Relaxed surfaces of ScNiP (Pnma)

Miller indices refer to the conventional cell with roughly a = 6.3 Å, b = 3.7 Å, c = 7.0 Å. A slab's termination, or an adsorbate's site, needn't be the most stable one. Unless it was free, the lattice is the bulk crystal's, which may come from another functional.

A (210) slab (20 Ni, 20 P and 20 Sc atoms), relaxed in PBEsol:
60
Lattice="7.0058 0 0 0 9.6908 0 0 0 25.8201" pbc="T T F"
P 0.871 0.372 7.464
P 2.632 5.218 7.464
Sc 2.161 2.65 7.65
Sc 1.342 7.496 7.65
Ni 0.505 4.79 8.261
Ni 2.998 9.636 8.261
Ni 6.594 2.053 8.386
Ni 3.915 6.898 8.386
Sc 4.842 4.266 8.585
Sc 5.667 9.111 8.585
P 4.343 1.687 8.652
P 6.166 6.533 8.652
P 0.819 3.214 9.846
P 2.683 8.059 9.846
Sc 1.282 0.626 10.087
Sc 2.221 5.472 10.087
Ni 3.084 2.674 10.401
Ni 0.419 7.519 10.401
Ni 3.945 0.131 10.655
Ni 6.564 4.977 10.655
Sc 5.684 2.191 11.001
Sc 4.824 7.036 11.001
P 4.343 4.45 11.19
P 6.166 9.295 11.19
P 2.687 1.187 12.236
P 0.816 6.032 12.236
Sc 1.293 3.444 12.41
Sc 2.21 8.29 12.41
Ni 0.428 0.662 12.817
Ni 3.075 5.508 12.817
Ni 3.931 2.96 13.003
Ni 6.578 7.805 13.003
Sc 4.796 0.178 13.41
Sc 5.713 5.023 13.41
P 6.19 2.435 13.584
P 4.319 7.28 13.584
P 2.663 4.018 14.63
P 0.84 8.863 14.63
Sc 2.182 1.431 14.819
Sc 1.321 6.277 14.819
Ni 0.442 3.491 15.165
Ni 3.061 8.336 15.165
Ni 6.587 0.948 15.419
Ni 3.922 5.793 15.419
Sc 4.785 2.996 15.734
Sc 5.723 7.841 15.734
P 4.322 0.408 15.974
P 6.186 5.253 15.974
P 0.84 1.935 17.168
Sc 2.164 4.202 17.235
P 2.663 6.78 17.168
Sc 1.339 9.047 17.235
Ni 3.091 1.569 17.434
Ni 0.412 6.414 17.434
Ni 6.5 3.677 17.56
Ni 4.008 8.523 17.56
Sc 5.664 0.972 18.17
Sc 4.845 5.817 18.17
P 4.374 3.25 18.356
P 6.135 8.095 18.356

A (101) slab (12 Ni, 12 P and 12 Sc atoms), relaxed in PBEsol:
36
Lattice="3.6981 0 0 0 9.3963 0 0 0 27.5173" pbc="T T F"
P 0.925 6.894 7.499
Sc 2.774 8.809 7.574
Sc 0.925 4.302 7.746
P 0.925 1.095 8.435
Ni 2.774 2.328 8.368
Ni 2.774 6.336 8.716
Ni 0.925 8.244 9.465
P 2.774 4.191 9.593
Ni 0.925 2.907 10.102
Sc 2.774 0.865 10.479
Sc 0.925 5.757 10.641
P 2.774 7.658 10.722
P 0.925 1.74 12.131
Sc 2.774 3.654 12.199
Sc 0.925 8.517 12.369
Ni 2.774 6.508 12.815
P 0.925 5.203 13.227
Ni 2.774 1.174 13.377
Ni 0.925 2.999 14.141
P 2.774 8.366 14.291
Ni 0.925 7.061 14.703
Sc 2.774 5.052 15.148
Sc 0.925 0.519 15.318
P 2.774 2.433 15.386
P 0.925 5.911 16.795
Sc 2.774 7.812 16.877
Sc 0.925 3.308 17.038
Ni 2.774 1.266 17.415
P 0.925 9.378 17.924
Ni 2.774 5.325 18.052
Ni 0.925 7.233 18.801
Ni 0.925 1.845 19.15
P 2.774 3.078 19.083
Sc 2.774 9.267 19.772
Sc 0.925 4.76 19.943
P 2.774 6.675 20.018

A (100) slab (8 Ni, 8 P and 8 Sc atoms), relaxed in PBEsol:
24
Lattice="3.6981 0 0 0 7.0058 0 0 0 27.1693" pbc="T T F"
Sc 0.925 4.72 7.628
Ni 0.925 0.378 8.591
P 2.774 6.152 8.615
P 0.925 2.635 8.951
Ni 2.774 3.937 9.546
Sc 2.774 1.332 10.301
Sc 0.925 5.71 10.603
Ni 0.925 3.083 11.349
P 2.774 4.324 11.906
P 0.925 0.831 12.137
Ni 2.774 6.57 12.668
Sc 2.774 2.214 13.454
Sc 0.925 4.791 13.716
Ni 0.925 0.436 14.502
P 2.774 6.175 15.032
P 0.925 2.682 15.263
Ni 2.774 3.922 15.821
Sc 2.774 1.296 16.567
Sc 0.925 5.674 16.868
Ni 0.925 3.069 17.623
P 2.774 4.371 18.219
P 0.925 0.854 18.554
Ni 2.774 6.628 18.578
Sc 2.774 2.286 19.542

A (112) slab (20 Ni, 20 P and 20 Sc atoms), relaxed in PBEsol:
60
Lattice="7.2722 0 0 -3.511 9.4678 0 0 0 25.5921" pbc="T T F"
P 2.13 2.211 7.521
P -0.704 4.687 7.575
Sc 4.102 3.829 7.761
Ni 0.689 6.426 7.759
Sc 2.547 8.524 7.891
Ni 1.654 0.146 8.223
Ni 4.084 1.145 8.277
Sc -0.392 2.168 8.296
Sc -1.987 6.768 8.424
P 2.797 6.021 8.533
P 0.034 8.453 8.473
Ni 1.374 4.152 8.673
P 0.148 0.1 9.841
Ni -1.129 4.368 9.832
P 4.765 2.565 9.93
Sc 2.232 1.791 10.168
Sc 0.701 6.403 10.22
Ni 3.439 7.392 10.394
Ni -1.309 8.472 10.467
Sc 1.399 9.465 10.644
Sc 3.386 4.657 10.751
P 0.899 3.877 10.954
P -1.798 6.302 11.021
Ni -0.522 2.04 11.064
Ni 4.291 2.215 12.163
P 2.037 7.456 12.229
P 2.856 0.416 12.288
Sc -3.147 9.082 12.462
Sc -1.175 4.269 12.565
Ni 1.599 5.259 12.78
Ni 4.043 6.35 12.812
Sc -0.455 7.341 13.028
Sc 1.517 2.527 13.13
P 6.297 1.726 13.305
P 3.605 4.154 13.363
Ni 1.351 9.395 13.429
Ni 2.403 0.102 14.528
P 0.168 5.308 14.571
P -2.529 7.733 14.638
Sc 2.256 6.953 14.841
Sc 4.243 2.145 14.948
Ni -0.322 3.138 15.125
Ni 2.203 4.218 15.198
Sc 6.921 0.351 15.424
Sc 4.941 5.206 15.372
P 0.877 9.044 15.662
P 1.733 2.042 15.751
Ni -0.502 7.242 15.76
Ni 4.268 7.457 16.919
P 5.608 3.156 17.119
P 2.845 5.588 17.059
Sc 0.357 4.842 17.168
Ni 5.069 0.997 17.315
Sc -1.238 9.441 17.296
Ni 0.226 1.996 17.369
Sc 3.094 3.085 17.701
Ni 4.953 5.184 17.833
Sc 1.539 7.781 17.831
P -0.927 6.922 18.017
P 3.511 9.399 18.071
